Relaxed structures: amorphous Ti61Al39 oxide

A learned potential made each cell by melting and quenching, and DFT then relaxed it at 0 K.

A cell of the glass, with its volume free (Al14O65Ti22), relaxed in r2SCAN+rVV10:
101
Lattice="10.254 0 0 0 10.254 0 0 0 10.254" pbc="T T T"
O 3.617 0.335 0.23
O 8.592 1.448 0.194
Ti 9.584 3.093 0.24
O 0.498 6.76 0.379
O 3.721 3.1 0.523
O 5.897 4.49 0.718
O 9.12 4.804 0.973
Ti 5.951 8.372 0.973
Ti 9.501 8.428 0.983
O 7.788 9.239 0.983
Al 2.053 2.993 1.37
O 6.844 6.782 1.407
Ti 7.162 0.987 1.461
Al 3.263 6.432 1.712
O 4.096 8.185 1.705
O 1.998 4.76 1.808
O 0.11 2.631 1.866
O 0.158 9.588 1.869
O 5.693 10.081 1.869
Ti 0.398 5.627 2.022
Ti 3.766 10.077 2.027
O 2.119 1.331 2.231
O 6.322 2.413 2.379
O 9.309 7.129 2.415
Al 0.232 0.972 2.514
Al 5.767 4.261 2.462
O 1.794 6.989 2.617
O 4.491 5.641 2.719
O 8.575 1.033 2.929
O 7.284 5.004 3.213
Ti 7.69 6.854 3.177
O 4.284 1.153 3.354
O 2.662 9.54 3.449
O 10.102 4.707 3.721
O 6.889 8.374 3.793
Al 2.194 7.959 4.012
O 2.201 3.058 4.133
O 5.04 3.813 4.09
Ti 2.624 1.221 4.243
Ti 5.622 2.126 4.245
O 0.431 0.96 4.345
Al 4.385 5.502 4.517
O 7.412 2.913 4.611
Ti 8.558 1.364 4.737
Ti 8.371 4.528 4.73
O 8.659 6.483 4.817
O 6.712 0.676 4.878
O 3.239 6.896 4.949
O 0.765 8.289 5.016
Ti 1.018 3.906 5.157
O 5.864 6.149 5.271
Ti 6.817 9.154 5.396
O 8.802 9.916 5.55
O 9.564 3.206 5.662
Al 10.123 6.936 5.679
O 4.969 9.2 5.693
Al 0.477 9.938 5.66
O 2.346 0.13 5.769
O 4.216 1.823 5.753
O 1.136 5.676 5.866
O 3.669 4.665 6.007
O 7.767 4.916 6.597
Al 2.834 6.198 6.604
O 1.696 3.06 6.746
Ti 3.98 10.221 6.761
Ti 6.235 6.301 6.98
O 7.091 7.956 6.96
O 7.665 2.159 7.142
Ti 3.636 3.131 7.087
O 9.676 7.461 7.263
O 0.454 0.032 7.384
O 4.415 6.76 7.394
Ti 8.636 3.616 7.621
O 5.517 0.437 7.733
O 2.046 6.91 8.124
Al 8.381 8.254 8.228
O 3.21 9.142 8.213
O 3.162 1.502 8.285
O 0.012 4.939 8.27
O 5.029 3.086 8.421
Al 1.235 3.613 8.396
O 8.035 10.004 8.387
Ti 6.896 1.173 8.479
O 9.974 2.434 8.46
O 2.917 4.363 8.453
O 6.033 5.465 8.779
Ti 0.361 6.706 8.791
Ti 9.875 0.475 8.852
Al 3.852 7.555 8.872
Al 2.436 0.153 9.158
O 7.973 3.789 9.312
O 8.196 6.816 9.306
O 9.839 8.699 9.377
Ti 4.507 4.594 9.622
O 5.405 8.246 9.579
Al 4.382 1.82 9.712
O 0.992 0.554 9.975
O 1.175 3.312 10.109
O 6.08 1.443 10.152
Ti 7.414 5.433 10.185
O 3.678 6.256 10.203

A cell of the glass, with its volume free (Al14O65Ti22), relaxed in r2SCAN+rVV10:
101
Lattice="10.2486 0 0 0 10.2486 0 0 0 10.2486" pbc="T T T"
O 8.938 3.231 0.316
O 1.644 7.285 0.321
O 3.73 8.347 0.338
Ti 1.929 5.428 0.373
O 6.014 3.917 0.469
Al 7.667 4.452 0.532
O 4.636 1.632 0.604
Ti 0.243 8.782 0.615
Al 8.691 1.523 0.733
O 9.329 7.477 0.849
O 6.034 9.462 0.8
O 9.795 0.263 1.24
O 0.601 4.646 1.25
O 1.92 1.52 1.263
O 7.051 1.499 1.404
O 6.213 7.091 1.474
O 3.269 5.905 1.646
O 1.529 9.166 1.984
O 7.972 5.165 2.109
Ti 2.825 7.848 2.083
Al 8.711 6.802 2.34
Ti 5.486 2.098 2.424
Ti 6.233 8.572 2.464
Al 0.823 0.812 2.56
O 4.308 3.496 2.724
O 4.32 8.628 2.725
O 9.77 2.354 2.84
O 8.108 8.401 2.866
Ti 0.001 4.255 3.052
Ti 3.607 5.034 3.346
O 5.096 0.728 3.424
O 9.964 6.179 3.447
O 6.952 2.898 3.487
O 1.637 4.053 3.695
O 5.289 5.791 3.738
O 2.465 6.829 3.722
Ti 6.93 4.732 3.8
O 2.032 1.392 3.929
O 0.192 9.996 3.967
Al 8.863 9.261 4.197
O 7.958 0.493 4.29
O 6.006 8.515 4.406
Ti 8.594 2.115 4.457
O 7.561 6.348 4.486
Al 4.58 9.618 4.465
O 8.855 4.202 4.565
O 2.873 9.213 4.696
Al 1.544 0.048 5.119
Ti 2.32 2.818 5.108
O 3.557 4.366 5.128
Al 5.884 6.904 5.126
Al 9.359 6.212 5.215
O 0.003 2.13 5.436
Ti 2.304 7.505 5.429
O 9.202 8.055 5.453
O 6.264 4.368 5.625
O 4.15 2.156 5.77
O 4.06 7.049 5.81
O 0.948 6.185 5.966
O 4.869 9.914 6.242
O 1.162 8.947 6.343
O 7.656 2.148 6.357
O 2.095 1.127 6.52
Ti 4.741 3.73 6.521
O 1.635 3.645 6.683
O 8.502 5.629 6.747
O 6.192 7.085 6.919
Ti 7.739 3.922 6.972
O 7.713 9.473 6.978
Ti 9.708 8.943 7.085
Ti 0.504 2.09 7.224
Ti 4.02 0.95 7.347
Al 1.802 5.336 7.356
Al 6.035 9.014 7.437
O 9.682 0.571 7.484
O 3.755 4.998 7.537
Al 7.84 0.863 7.642
Al 4.359 6.744 7.602
O 9.349 3.33 7.873
O 2.507 7.059 7.91
O 6.255 3.946 8.012
O 5.886 0.532 8.245
O 4.219 2.603 8.237
Ti 7.876 6.741 8.205
O 9.446 7.595 8.222
O 4.522 8.42 8.32
O 3.096 0.32 8.899
O 1.006 5.085 8.943
O 6.878 8.147 9.028
O 1.096 2.375 9.12
Ti 2.607 8.558 9.091
O 0.895 9.246 9.201
O 4.98 6.082 9.324
O 7.934 1.058 9.418
Al 10.184 3.737 9.403
Ti 4.82 4.195 9.409
O 8.056 5.476 9.432
Ti 6.105 0.78 10.143
Ti 2.724 1.911 10.061
Ti 5.457 7.74 10.119
O 3.135 3.9 10.192

A cell of the glass, with its volume free (Al14O65Ti22), relaxed in r2SCAN+rVV10:
101
Lattice="10.3871 0 0 0 10.3871 0 0 0 10.3871" pbc="T T T"
O 7.26 5.42 0.095
O 2.752 7.872 0.347
Ti 9.085 6.292 0.382
O 5.278 3.226 0.546
O 0.906 9.922 0.504
O 5.591 0.648 0.73
O 0.849 2.632 0.715
Ti 7.113 3.688 0.652
O 0.356 5.433 0.709
O 9.394 7.961 0.671
O 6.047 8.199 0.962
Al 9.701 1.661 1.147
Ti 6.832 9.817 1.256
O 4.486 5.353 1.419
Al 4.011 1.237 1.548
O 8.613 3.015 1.514
O 8.858 0.075 1.551
Ti 1.987 8.822 1.611
O 3.131 2.889 1.788
Ti 5.187 6.996 2.045
O 2.907 0.003 2.27
O 8.862 5.792 2.28
Al 4.737 3.724 2.415
O 6.592 4.038 2.45
Al 0.296 5.866 2.509
Ti 1.531 2.824 2.62
O 1.21 7.389 2.597
O 10.365 1.599 2.811
O 5.008 1.941 2.894
O 4.044 7.931 3.032
O 6.957 10.143 3.122
O 1.182 4.489 3.156
O 6.51 6.937 3.284
Ti 8.134 3.594 3.407
Ti 9.291 10.253 3.429
O 0.775 9.663 3.471
O 9.069 8.474 3.782
O 4.179 4.397 3.947
Al 5.898 0.923 3.975
O 7.47 2.162 4.148
Ti 8.125 6.832 4.072
Ti 2.437 0.12 4.236
O 2.112 1.978 4.168
O 10.081 6.283 4.275
O 4.316 10.308 4.444
Ti 0.783 7.955 4.498
O 9.821 3.432 4.714
O 7.643 4.904 4.655
Al 4.254 8.481 4.774
O 2.467 8.667 4.917
O 9.233 0.652 5.137
Ti 3.591 5.424 5.211
O 1.873 6.2 5.223
Ti 0.492 4.921 5.386
O 4.717 6.853 5.443
Ti 0.55 2.076 5.506
O 6.193 0.931 5.734
O 1.269 0.358 5.765
Al 7.831 1.503 5.949
O 8.016 6.985 5.895
O 1.564 3.561 6.141
O 0.053 8.405 6.236
Ti 7.884 5.148 6.463
O 4.835 9.002 6.456
Al 4.85 0.362 6.706
O 3.618 1.607 6.706
O 3.821 4.739 6.83
O 9.815 5.417 6.794
O 7.966 3.069 6.89
O 10.223 1.786 7.2
Ti 10.329 10.189 7.153
Ti 4.878 7.267 7.356
O 8.187 0.416 7.469
Ti 3.178 3.122 7.47
O 6.489 5.578 7.458
Ti 9.917 7.253 7.756
O 3.238 7.487 7.875
O 1.47 10.379 8.245
O 5.569 0.485 8.346
O 6.388 8.098 8.297
Al 6.981 9.777 8.398
Ti 8.769 2.352 8.48
O 9.742 8.995 8.535
O 1.761 2.75 8.748
O 0.853 6.721 8.749
O 4.482 3.209 8.768
O 8.547 6.628 8.887
Al 6.729 6.46 9.043
O 9.628 3.828 9.16
O 4.966 6.168 9.286
Al 2.548 6.82 9.328
Al 5.309 1.771 9.59
O 7.18 2.425 9.551
Ti 1.647 0.994 9.672
O 2.615 5.048 9.708
O 9.744 1.121 9.77
Ti 0.949 4.049 9.866
Al 4.354 4.661 10.048
O 7.709 9.769 9.971
O 3.389 1.12 10.184
Al 9.508 9.616 10.273

A cell of the glass, with its volume free (Al14O65Ti22), relaxed in r2SCAN+rVV10:
101
Lattice="10.2733 0 0 0 10.2733 0 0 0 10.2733" pbc="T T T"
Ti 6.454 2.475 0.051
O 4.526 5.862 0.116
O 6.506 4.293 0.258
Al 6.011 6.701 0.415
O 2.899 7.76 0.46
O 2.419 4.787 0.605
O 5.415 8.324 0.695
O 3.79 10.09 0.65
Al 4.12 4.365 0.826
Al 3.558 1.531 0.969
Ti 5.944 10.023 1.143
O 7.791 1.96 1.176
Ti 0.616 4.918 1.187
O 0.359 1.513 1.338
Ti 8.924 0.589 1.405
Ti 9.016 7.326 1.374
Al 1.361 8.484 1.372
O 9.072 5.357 1.477
O 0.665 6.824 1.494
O 7.606 9.525 1.61
O 5.305 1.661 1.718
O 7.151 6.674 1.71
Al 3.982 8.43 1.927
O 10.021 9.072 1.96
O 2.667 1.939 2.45
O 4.678 4.272 2.456
O 0.75 3.886 2.698
O 2.439 9.044 2.743
O 4.219 6.961 2.906
Ti 0.974 1.997 3.021
O 5.183 9.503 2.966
O 7.3 3.734 3.137
Ti 7.827 5.496 3.09
Ti 5.742 2.854 3.225
O 8.835 7.318 3.299
O 9.252 0.729 3.363
Ti 9.236 9.027 3.804
Ti 4.142 5.56 3.927
O 2.357 5.306 3.97
O 6.704 1.334 4.088
O 6.516 6.084 4.292
Al 2.603 9.797 4.357
O 9.165 5.162 4.511
O 10.15 2.738 4.599
O 7.51 9.106 4.629
Ti 5.754 10.143 4.622
O 1.4 0.781 4.669
O 4.789 3.288 4.7
O 4.001 0.629 4.792
Ti 8.541 1.833 4.812
Ti 0.909 4.566 4.818
O 0.202 8.68 4.993
Al 6.849 7.551 5.226
O 2.072 3.188 5.484
Al 3.656 2.241 5.642
O 2.675 8.594 5.672
O 7.617 3.208 5.834
O 4.183 6.066 5.791
O 5.431 8.512 5.798
O 1.061 6.163 6.025
O 9.27 0.983 6.141
Ti 8.383 4.913 6.176
Ti 0.834 1.645 6.315
O 7.912 6.813 6.425
Ti 1.03 7.837 6.451
O 10.059 4.18 6.555
O 6.061 0.981 6.707
Ti 3.993 7.897 6.878
O 2.768 1.41 7.032
Al 6.33 2.75 7.011
O 4.517 3.097 7.121
Al 4.52 5.029 7.197
O 6.297 4.73 7.304
O 9.916 8.237 7.639
O 0.57 0.531 7.99
O 1.09 2.855 8.041
O 7.207 8.957 8.007
O 4.393 6.612 8.145
O 2.343 7.889 8.104
Al 5.928 10.151 8.074
O 3.018 4.613 8.238
Ti 8.15 7.523 8.219
O 4.324 9.367 8.208
O 8.728 5.188 8.252
Ti 3.002 2.712 8.381
Ti 0.202 4.567 8.424
O 7.147 2.826 8.622
Al 7.126 4.735 8.907
Al 10.123 9.379 9
O 0.955 5.96 9.227
O 6.927 6.521 9.226
Ti 2.876 6.261 9.401
Al 3.01 9.169 9.483
Ti 0.486 1.697 9.586
O 6.097 0.608 9.696
O 9.258 0.474 9.822
O 2.321 1.686 9.859
O 9.081 8.04 9.907
O 10.231 3.59 10.03
O 4.331 2.87 10.103
O 1.29 9.441 10.064

A cell of the glass, with its volume free (Al14O65Ti22), relaxed in r2SCAN+rVV10:
101
Lattice="10.3902 0 0 0 10.3902 0 0 0 10.3902" pbc="T T T"
O 9.817 1.525 0.052
O 4.001 4.11 0.093
O 0.805 7.523 0.266
Ti 9.312 7.885 0.717
Al 3.418 0.566 0.818
O 6.736 5.221 0.772
O 3.615 9.168 0.801
O 5.121 1.055 0.88
Al 0.411 0.294 0.992
Ti 2.59 7.747 0.96
Ti 5.908 6.744 1.055
O 3.899 6.505 1.201
O 7.471 7.889 1.342
Al 8.987 2.289 1.427
O 9.261 4.024 1.424
O 7.288 1.917 1.46
Al 3.387 4.719 1.537
O 1.673 5.078 1.801
O 9.986 9.243 1.782
O 1.935 0.776 1.861
O 9.879 6.71 2.185
Al 5.954 0.931 2.448
O 9.955 1.27 2.51
O 3.066 2.888 2.561
Ti 0.174 4.972 2.708
O 1.966 8.224 2.834
O 7.31 10.182 2.842
O 5.739 7.193 2.922
O 4.5 4.893 2.976
O 4.474 10.294 3.091
Ti 7.193 8.283 3.297
Al 8.798 0.435 3.545
Ti 1.608 1.77 3.502
Ti 0.237 7.945 3.499
O 0.565 3.293 3.632
O 5.652 2.223 3.753
Ti 4.099 3.306 3.95
O 8.866 4.446 4.126
O 8.41 7.185 4.067
Ti 3.33 9.38 4.065
O 0.697 6.068 4.201
Al 4.79 6.197 4.178
O 9.682 9.556 4.308
O 1.879 0.029 4.461
O 8.335 1.794 4.559
O 3.979 7.686 4.733
O 6.71 9.007 4.93
O 2.786 2.478 4.962
Al 6.801 2.39 5.079
Ti 7.881 5.672 5.099
O 4.09 4.805 5.308
Ti 9.642 3.166 5.356
O 6.158 6.458 5.35
O 0.679 8.096 5.441
O 0.415 1.601 5.532
O 6.941 4.006 5.768
O 4.285 9.894 5.756
Ti 5.465 8.337 5.96
Ti 0.269 9.96 5.969
Ti 0.688 6.32 6.083
O 0.699 4.087 6.203
O 9.127 5.786 6.385
O 6.094 1.793 6.553
Ti 1.824 2.622 6.653
O 2.324 6.305 6.74
Ti 3.769 5.292 7.016
O 9.108 10.053 6.964
O 8.717 2.792 7.084
Ti 4.815 0.518 7.23
O 3.136 1.356 7.22
O 4.73 7.13 7.449
O 6.024 9.424 7.466
O 1.368 9.596 7.464
Ti 6.734 3.369 7.731
O 2.954 3.8 7.799
O 7.575 7.513 7.817
O 5.372 4.75 7.927
O 0.148 7.031 7.869
O 0.869 1.807 8.082
Al 8.924 6.353 8.119
Ti 7.939 9.421 8.24
Al 6.223 6.358 8.274
O 7.598 5.11 8.39
Al 2.181 0.495 8.599
O 3.877 9.94 8.629
Ti 9.639 2.476 8.748
O 5.386 2.247 8.814
Al 4.295 8.26 8.858
Ti 0.984 8.31 8.958
Al 3.786 2.997 9.246
O 9.954 4.106 9.189
O 7.31 0.28 9.336
O 2.717 7.619 9.283
O 9.321 8.815 9.443
O 7.675 2.914 9.469
O 5.628 7.366 9.7
O 2.888 1.613 9.857
O 1.284 9.999 9.943
O 8.943 6.329 9.962
Al 6.491 1.615 10.196
Ti 8.334 4.67 10.295

A cell of the glass, with its volume free (Al14O65Ti22), relaxed in r2SCAN+rVV10:
101
Lattice="10.3666 0 0 0 10.3666 0 0 0 10.3666" pbc="T T T"
Al 10.262 8.357 0.26
Al 4.046 6.041 0.437
Ti 10.03 2.454 0.642
O 1.691 8.765 0.732
O 4.242 7.788 0.875
O 6.572 9.646 0.953
O 8.187 2.115 1.081
Al 6.932 3.374 1.059
O 0.52 3.984 1.115
Ti 8.211 6.278 1.079
Al 7.981 0.329 1.173
O 10.091 6.799 1.25
O 9.6 9.761 1.177
Ti 4.42 1.432 1.597
O 2.945 2.403 1.62
O 3.756 10 1.745
O 7.833 4.682 1.814
O 4.484 5.145 1.798
O 6.9 7.182 1.977
Ti 5.653 8.436 1.989
Ti 0.925 5.66 2.128
O 0.264 1.477 2.195
O 5.807 2.649 2.276
O 2.323 6.753 2.379
Ti 2.785 8.586 2.651
O 8.184 0.461 3.004
Ti 1.606 2.537 2.952
Ti 9.948 10.024 3.001
O 2.077 4.397 3.178
Al 3.759 5.723 3.288
O 4.43 7.528 3.419
O 1.128 9.094 3.353
O 5.862 9.588 3.503
O 0.096 5.959 3.801
O 8.905 8.56 3.827
Al 5.793 3.336 3.917
O 2.425 1.518 4.146
O 0.131 3.207 4.271
Al 7.492 9.707 4.269
O 4.905 4.792 4.383
O 3.221 9.368 4.409
O 10.224 0.539 4.724
O 7.394 3.408 4.746
Al 9.327 7.014 4.691
O 4.982 2.051 4.837
Al 1.254 4.777 4.835
Ti 9.111 2.125 4.88
O 2.722 6.056 4.853
Ti 4.921 8.657 5.012
Ti 1.63 10.083 5.19
O 7.819 6.252 5.282
O 7.54 0.746 5.443
O 6.77 8.556 5.46
O 2.653 3.807 5.736
Ti 3.291 2.166 5.844
Al 7.209 4.756 5.897
Ti 3.885 5.376 6.103
Ti 5.92 1.161 6.286
O 0.234 4.998 6.269
O 4.564 7.293 6.324
O 9.5 7.662 6.335
O 4.887 10.098 6.261
O 1.234 8.932 6.401
O 2.088 0.961 6.57
O 9.32 2.4 6.598
Al 7.739 7.681 6.617
O 5.675 4.832 6.864
O 4.429 2.187 7.3
O 8.11 4.57 7.435
Al 10.132 8.91 7.474
Ti 10.022 4.06 7.62
O 2.801 5.717 7.58
O 8.224 9.216 7.69
O 6.712 1.664 7.928
O 10.277 0.283 8.048
O 1.3 2.989 7.962
O 6.786 7.116 7.993
Ti 8.589 1.274 8.212
Ti 4.817 7.499 8.188
Al 1.436 1.182 8.297
Ti 6.73 5.156 8.66
Ti 1.671 6.515 8.747
Al 5.116 2.454 8.94
O 3.078 7.864 8.895
O 0.357 7.954 8.909
O 0.436 5.087 8.969
O 5.352 9.019 9.01
O 2.678 0.185 9.092
O 9.2 2.66 9.158
O 5.058 6.024 9.347
Ti 7.257 8.996 9.294
O 3.579 3.395 9.394
O 8.066 0.299 9.703
Ti 1.912 3.702 9.653
O 6.26 3.623 9.766
O 8.004 5.56 9.807
O 1.11 1.916 10.055
O 8.406 7.993 10.222
Ti 3.196 9.296 10.164
O 4.98 1.34 10.326
O 2.35 5.67 10.318
